Relaxed structures: Pnma MoO3(100) on Cmcm BaZnOS(010)

5 cells of MoO3(100) on 3 of BaZnOS(010), with [001] along [100]; the film is strained by +0.8% and −0.8% in the plane and +0.5% along its normal. The learned potential PET-MAD placed the film on the substrate, for up to three pairs of terminations. DFT then relaxed up to 6 Å on each side of the interface, with the rest of the substrate held and the rest of the film rigid, and the same atoms of each slab alone.

The interface (18 Ba, 30 Mo, 108 O, 18 S and 18 Zn atoms), relaxed in r2SCAN+rVV10:
192
Lattice="3.932 0 0 0 18.283 0 0 0 53.76" pbc="T T F"
S 1.965 1.525 7.398
S 1.965 7.619 7.398
S 1.965 13.713 7.398
Zn 3.93 1.521 8.566
Ba 1.967 4.568 8.566
Zn 3.93 7.616 8.566
Ba 1.967 10.662 8.566
Zn 3.93 13.71 8.566
Ba 1.967 16.756 8.566
O 3.929 6.058 9.849
O 3.929 12.152 9.849
O 3.929 18.247 9.849
O 3.928 3.073 9.86
O 3.928 9.168 9.86
O 3.928 15.262 9.86
Zn 0 4.57 11.148
Zn 0 10.664 11.148
Zn 0 16.759 11.148
Ba 1.97 1.526 11.204
Ba 1.97 7.62 11.204
Ba 1.97 13.714 11.204
S 1.966 4.571 12.343
S 1.966 10.665 12.343
S 1.966 16.759 12.343
S 0 1.524 13.795
S 0 7.618 13.795
S 0 13.712 13.795
Ba 0 4.571 14.907
Ba 0 10.665 14.907
Ba 0 16.759 14.907
Zn 1.966 1.524 15.015
Zn 1.966 7.618 15.015
Zn 1.966 13.712 15.015
O 1.966 0 16.279
O 1.966 3.047 16.279
O 1.966 6.094 16.279
O 1.966 9.142 16.279
O 1.966 12.189 16.279
O 1.966 15.236 16.279
Zn 1.966 4.571 17.543
Zn 1.966 10.665 17.543
Zn 1.966 16.759 17.543
Ba 0 1.524 17.65
Ba 0 7.618 17.65
Ba 0 13.712 17.65
S 0 4.571 18.762
S 0 10.665 18.762
S 0 16.759 18.762
S 1.961 7.618 20.108
S 1.963 1.507 20.247
S 1.963 13.728 20.248
Ba 1.962 4.553 21.321
Zn 3.927 7.617 21.293
Ba 1.961 10.681 21.322
Ba 1.968 16.759 21.433
Zn 3.929 1.51 21.493
Zn 3.928 13.724 21.494
O 3.926 6.104 22.533
O 3.926 9.131 22.534
O 0.002 0.03 22.781
O 3.925 2.998 22.78
O 3.924 12.236 22.78
O 0.002 15.204 22.782
Zn 3.923 4.641 23.897
Ba 1.958 7.617 23.909
Zn 3.923 10.594 23.898
Zn 0.004 16.759 24.047
Ba 1.957 1.566 24.206
Ba 1.957 13.669 24.207
S 1.957 4.781 25.019
S 1.957 10.453 25.02
S 1.972 16.759 25.197
O 0.007 7.617 26.245
O 0.015 0.66 26.424
O 0.015 14.576 26.424
O 3.926 3.429 26.548
O 3.926 11.809 26.547
Mo 3.765 7.618 27.937
Mo 3.755 0.333 28.08
Mo 3.754 3.912 28.144
O 2.033 7.618 28.124
Mo 3.754 11.325 28.143
Mo 3.755 14.903 28.081
O 2.023 0.312 28.253
O 2.016 3.959 28.329
O 2.016 11.277 28.328
O 2.023 14.924 28.253
O 0.129 5.806 28.487
O 0.129 9.43 28.486
O 0.134 16.759 28.486
O 0.123 2.095 28.785
O 0.123 13.14 28.784
O 0.14 0.282 30.42
O 0.14 3.978 30.424
O 0.129 7.619 30.371
O 0.14 11.259 30.424
O 0.14 14.955 30.42
O 2.187 2.127 30.795
O 2.166 5.812 30.756
O 2.166 9.425 30.756
O 2.187 13.11 30.795
O 2.187 16.76 30.761
Mo 0.461 2.127 30.981
Mo 0.431 5.809 30.978
Mo 0.431 9.429 30.978
Mo 0.461 13.11 30.981
Mo 0.456 16.76 30.986
O 0.266 2.134 32.642
O 0.266 5.79 32.642
O 0.266 9.447 32.642
O 0.266 13.104 32.642
O 0.266 16.76 32.642
O 2.234 0.308 33.243
O 2.234 3.965 33.243
O 2.234 7.622 33.243
O 2.234 11.278 33.243
O 2.234 14.935 33.243
Mo 2.411 0.327 34.908
Mo 2.411 3.984 34.908
Mo 2.411 7.64 34.908
Mo 2.411 11.297 34.908
Mo 2.411 14.953 34.908
O 0.205 0.372 35.123
O 0.205 4.028 35.123
O 0.205 7.685 35.123
O 0.205 11.341 35.123
O 0.205 14.998 35.123
O 2.086 2.168 35.452
O 2.086 5.825 35.452
O 2.086 9.482 35.452
O 2.086 13.138 35.452
O 2.086 16.795 35.452
O 2.096 0.33 37.265
O 2.096 3.986 37.265
O 2.096 7.643 37.265
O 2.096 11.3 37.265
O 2.096 14.956 37.265
O 0.045 2.135 37.597
O 0.045 5.792 37.597
O 0.045 9.448 37.597
O 0.045 13.105 37.597
O 0.045 16.762 37.597
Mo 1.772 2.164 37.812
Mo 1.772 5.821 37.812
Mo 1.772 9.477 37.812
Mo 1.772 13.134 37.812
Mo 1.772 16.791 37.812
O 1.95 2.175 39.476
O 1.95 5.832 39.476
O 1.95 9.488 39.476
O 1.95 13.145 39.476
O 1.95 16.802 39.476
O 3.913 0.352 40.093
O 3.913 4.008 40.093
O 3.913 7.665 40.093
O 3.913 11.322 40.093
O 3.913 14.978 40.093
Mo 3.743 0.35 41.757
Mo 3.743 4.007 41.757
Mo 3.743 7.663 41.757
Mo 3.743 11.32 41.757
Mo 3.743 14.976 41.757
O 2.017 0.349 41.979
O 2.017 4.005 41.979
O 2.017 7.662 41.979
O 2.017 11.318 41.979
O 2.017 14.975 41.979
O 0.129 2.177 42.298
O 0.129 5.834 42.298
O 0.129 9.491 42.298
O 0.129 13.147 42.298
O 0.129 16.804 42.298
O 0.111 0.349 44.122
O 0.111 4.006 44.122
O 0.111 7.662 44.122
O 0.111 11.319 44.122
O 0.111 14.975 44.122
O 2.159 2.177 44.471
O 2.159 5.833 44.471
O 2.159 9.49 44.471
O 2.159 13.147 44.471
O 2.159 16.803 44.471
Mo 0.426 2.175 44.678
Mo 0.426 5.832 44.678
Mo 0.426 9.489 44.678
Mo 0.426 13.145 44.678
Mo 0.426 16.802 44.678
O 0.242 2.178 46.334
O 0.242 5.834 46.334
O 0.242 9.491 46.334
O 0.242 13.148 46.334
O 0.242 16.804 46.334

The strained slab of Pnma MoO3(100) alone (30 Mo and 90 O atoms), relaxed in r2SCAN+rVV10:
120
Lattice="3.932 0 0 0 18.283 0 0 0 33.6" pbc="T T F"
O 3.904 0.305 6.897
O 3.904 3.962 6.897
O 3.904 7.619 6.897
O 3.904 11.275 6.897
O 3.904 14.932 6.897
Mo 3.725 0.306 8.553
Mo 3.724 3.962 8.553
Mo 3.725 7.619 8.553
Mo 3.725 11.275 8.553
Mo 3.725 14.932 8.553
O 1.992 0.306 8.764
O 1.992 3.963 8.764
O 1.992 7.619 8.764
O 1.992 11.276 8.764
O 1.992 14.933 8.764
O 0.109 2.135 9.101
O 0.109 5.791 9.101
O 0.109 9.448 9.101
O 0.109 13.104 9.101
O 0.109 16.761 9.101
O 0.11 0.304 10.919
O 0.11 3.961 10.919
O 0.11 7.617 10.919
O 0.11 11.274 10.919
O 0.11 14.931 10.919
O 2.158 2.133 11.249
O 2.158 5.789 11.249
O 2.158 9.446 11.249
O 2.158 13.102 11.249
O 2.158 16.759 11.249
Mo 0.43 2.132 11.462
Mo 0.431 5.789 11.462
Mo 0.431 9.446 11.462
Mo 0.431 13.102 11.462
Mo 0.43 16.759 11.462
O 0.251 2.133 13.124
O 0.251 5.789 13.124
O 0.251 9.446 13.124
O 0.251 13.103 13.124
O 0.251 16.759 13.124
O 2.22 0.307 13.726
O 2.22 3.964 13.726
O 2.22 7.62 13.726
O 2.22 11.277 13.726
O 2.22 14.934 13.726
Mo 2.396 0.326 15.39
Mo 2.396 3.983 15.39
Mo 2.396 7.639 15.39
Mo 2.396 11.296 15.39
Mo 2.396 14.952 15.39
O 0.191 0.37 15.606
O 0.191 4.027 15.606
O 0.191 7.684 15.606
O 0.191 11.34 15.606
O 0.191 14.997 15.606
O 2.071 2.167 15.934
O 2.071 5.824 15.934
O 2.071 9.481 15.934
O 2.071 13.137 15.934
O 2.071 16.794 15.934
O 2.081 0.329 17.747
O 2.081 3.985 17.747
O 2.081 7.642 17.747
O 2.081 11.299 17.747
O 2.081 14.955 17.747
O 0.031 2.134 18.079
O 0.031 5.791 18.079
O 0.031 9.447 18.079
O 0.031 13.104 18.079
O 0.031 16.76 18.079
Mo 1.758 2.163 18.294
Mo 1.758 5.82 18.294
Mo 1.758 9.476 18.294
Mo 1.758 13.133 18.294
Mo 1.758 16.789 18.294
O 1.935 2.174 19.958
O 1.935 5.831 19.958
O 1.935 9.487 19.958
O 1.935 13.144 19.958
O 1.935 16.8 19.958
O 3.898 0.351 20.575
O 3.898 4.007 20.575
O 3.898 7.664 20.575
O 3.898 11.32 20.575
O 3.898 14.977 20.575
Mo 3.729 0.349 22.239
Mo 3.729 4.005 22.239
Mo 3.729 7.662 22.239
Mo 3.729 11.319 22.239
Mo 3.729 14.975 22.239
O 2.003 0.347 22.461
O 2.003 4.004 22.461
O 2.003 7.661 22.461
O 2.003 11.317 22.461
O 2.003 14.974 22.461
O 0.115 2.176 22.78
O 0.115 5.833 22.78
O 0.115 9.489 22.78
O 0.115 13.146 22.78
O 0.115 16.803 22.78
O 0.097 0.348 24.604
O 0.097 4.005 24.604
O 0.097 7.661 24.604
O 0.097 11.318 24.604
O 0.097 14.974 24.604
O 2.144 2.176 24.953
O 2.144 5.832 24.953
O 2.144 9.489 24.953
O 2.144 13.146 24.953
O 2.144 16.802 24.953
Mo 0.412 2.174 25.16
Mo 0.412 5.831 25.16
Mo 0.412 9.487 25.16
Mo 0.412 13.144 25.16
Mo 0.412 16.801 25.16
O 0.228 2.177 26.816
O 0.228 5.833 26.816
O 0.228 9.49 26.816
O 0.228 13.146 26.816
O 0.228 16.803 26.816
